Monoclinic Zr4Ti4CuAg3 from first principles

Zr4Ti4CuAg3 was built from ZrTiAg (I4mm; itself a constructed crystal) by replacing 25% of the Ag by Cu in an ordered pattern.

Method
r2SCAN: meta-GGA DFT (VASP), gave the structure
PBEsol: plane-wave DFT (GPAW), relaxed for itself
PET-OMat-S: machine-learned potential, relaxed for itself

Computing times, on virtual CPUs of a shared Intel Xeon server
Method | k-points | One run
r2SCAN (VASP) | 6×6×6 | not given
r2SCAN (GPAW) | 6×6×6 | 10 min on 8 CPUs
PBEsol (GPAW) | 6×6×6 | 4.4 min on 8 CPUs
PET-OMat-S | n/a | under 1 s on 1 CPU
One run is the wall time to compute the 12-atom cell from scratch, at fixed geometry with those k-points, plus any analysis of its bands, orbitals and charges, which differs between methods.

The density of states is a broadened average over interpolated bands, and can be 20% or more from the value at the Fermi level itself.

Structure
The crystal is monoclinic (Cm). Its primitive cell in POSCAR format:
Zr4Ti4CuAg3
1.0
-6.2484 -0.0027 -0.0014
0.0027 6.2484 0.0014
1.5614 1.5614 -5.7536
Ti Zr Cu Ag
4 4 1 3
Direct
0.3288 0.6598 0.3383
0.329 0.171 0.3391
0.8401 0.6599 0.3377
0.8402 0.1712 0.3383
0.0005 0.0031 0.9943
0.9993 0.5007 0.9889
0.4982 0.0018 0.9998
0.4969 0.4995 0.9943
0.1575 0.3425 0.6276
0.1589 0.8431 0.632
0.6569 0.3411 0.632
0.6555 0.8445 0.6251

Properties
Property | r2SCAN | PBEsol | PET-OMat-S
Formation energy (eV/atom) | −0.063 | −0.087 | −0.080
Volume per atom (Å³) | 18.72 | 18.10 | 18.96
Bulk modulus (GPa) | n/a | n/a | 102
Density of states within 0.4 eV of E_F (states/eV per atom) | 0.76 | 0.85 | n/a

It has no band gap in r2SCAN, and the states at the Fermi level are mainly Ti d and Zr d. The force field EAM has no result, as it relaxes the crystal to another structure.

Stability
At 0 K, PET-OMat-S finds no imaginary vibration at the zone centre. Its r2SCAN energy of mixing from ZrTiAg and ZrTiCu in the I4mm structure is +14 meV/atom.